Relaxed structures: Pnma MoO3(100) on R-3m KPrO2(10-14)

2 cells of MoO3(100) on 1 of KPrO2(10-14), with [010] along [1-210]; the film is strained by −1.1% and −3.9% in the plane and +2.9% along its normal. The learned potential PET-MAD placed the film on the substrate, for up to three pairs of terminations. DFT then relaxed up to 6 Å on each side of the interface, with the rest of the substrate held and the rest of the film rigid, and the same atoms of each slab alone.

The interface (7 K, 12 Mo, 50 O and 7 Pr atoms), relaxed in r2SCAN+rVV10:
76
Lattice="3.6471 0 0 0 7.5 0 0 0 53.76" pbc="T T F"
K 0.005 4.317 7.456
Pr 3.644 0.465 7.634
O 1.821 6.493 7.568
O 1.822 2.133 7.822
O 0.001 0.746 9.985
Pr 1.82 2.377 10.192
K 1.826 6.088 10.247
O 0 3.954 10.434
O 1.823 2.56 12.687
K 0 0.406 12.876
Pr 0 4.156 12.876
O 1.823 5.753 13.065
O 0 4.333 15.3
K 1.823 2.18 15.489
Pr 1.823 5.93 15.489
O 0 0.026 15.678
O 1.823 6.107 17.914
Pr 0 0.203 18.103
K 0 3.953 18.103
O 1.823 1.8 18.292
O 0 0.362 20.516
K 1.824 5.711 20.718
Pr 1.824 1.935 20.763
O 0 3.536 20.994
O 1.824 2.13 23.113
O 1.824 5.235 23.256
Pr 0 3.751 23.384
K 0.001 7.47 23.665
O 0.003 2.169 25.635
O 0.003 5.431 25.648
Mo 0.003 1.93 27.319
Mo 0.004 5.619 27.331
O 0.003 0.063 27.357
O 0.003 3.808 27.732
O 1.827 1.927 27.884
O 1.827 5.737 27.894
O 3.644 1.915 29.771
O 3.645 5.713 29.773
O 1.822 0.145 30.044
O 1.821 3.893 30.039
Mo 1.821 2.152 30.338
Mo 1.821 5.907 30.339
O 1.822 2.066 32.005
O 1.822 5.816 32.005
O 0.001 0.188 32.645
O 0.001 3.938 32.645
Mo 0.001 0.261 34.317
Mo 0.001 4.011 34.317
O 0.002 1.993 34.624
O 0.002 5.744 34.624
O 1.825 0.037 34.873
O 1.825 3.787 34.873
O 3.642 0.07 36.776
O 3.642 3.82 36.776
O 1.818 1.862 37.028
O 1.818 5.612 37.028
Mo 1.819 3.594 37.332
Mo 1.819 7.344 37.332
O 1.822 3.671 39.004
O 1.822 7.42 39.004
O 3.642 1.795 39.66
O 3.642 5.545 39.66
Mo 3.639 1.719 41.327
Mo 3.639 5.469 41.327
O 3.628 3.729 41.637
O 3.628 7.479 41.637
O 1.809 1.937 41.876
O 1.809 5.687 41.876
O 3.632 1.891 43.803
O 3.632 5.641 43.803
O 1.807 0.097 44.064
O 1.807 3.847 44.064
Mo 1.809 2.099 44.368
Mo 1.809 5.849 44.368
O 1.811 2.02 46.031
O 1.811 5.77 46.031

The strained slab of Pnma MoO3(100) alone (12 Mo and 36 O atoms), relaxed in r2SCAN+rVV10:
48
Lattice="3.6471 0 0 0 7.5 0 0 0 33.6" pbc="T T F"
O 3.646 1.881 6.657
O 3.645 5.629 6.657
Mo 0 1.8 8.319
Mo 3.646 5.55 8.319
O 0.002 0.056 8.626
O 0.002 3.806 8.627
O 1.825 2.025 8.877
O 1.825 5.776 8.877
O 3.645 1.971 10.802
O 3.644 5.721 10.802
O 1.82 0.189 11.045
O 1.82 3.939 11.045
Mo 1.823 2.2 11.355
Mo 1.823 5.95 11.355
O 1.824 2.116 13.021
O 1.824 5.866 13.021
O 0.002 0.239 13.661
O 0.002 3.989 13.661
Mo 0.003 0.311 15.333
Mo 0.003 4.061 15.333
O 0.003 2.044 15.64
O 0.003 5.794 15.64
O 1.827 0.087 15.889
O 1.827 3.837 15.889
O 3.644 0.12 17.792
O 3.644 3.87 17.792
O 1.82 1.913 18.044
O 1.82 5.663 18.044
Mo 1.82 3.644 18.349
Mo 1.82 7.394 18.349
O 1.823 3.721 20.02
O 1.823 7.471 20.02
O 3.643 1.845 20.676
O 3.643 5.595 20.676
Mo 3.641 1.769 22.343
Mo 3.641 5.519 22.343
O 3.63 0.03 22.653
O 3.63 3.779 22.653
O 1.81 1.987 22.892
O 1.81 5.737 22.892
O 3.633 1.941 24.82
O 3.633 5.691 24.82
O 1.809 0.148 25.08
O 1.809 3.898 25.08
Mo 1.811 2.15 25.385
Mo 1.811 5.899 25.385
O 1.812 2.071 27.047
O 1.812 5.821 27.047
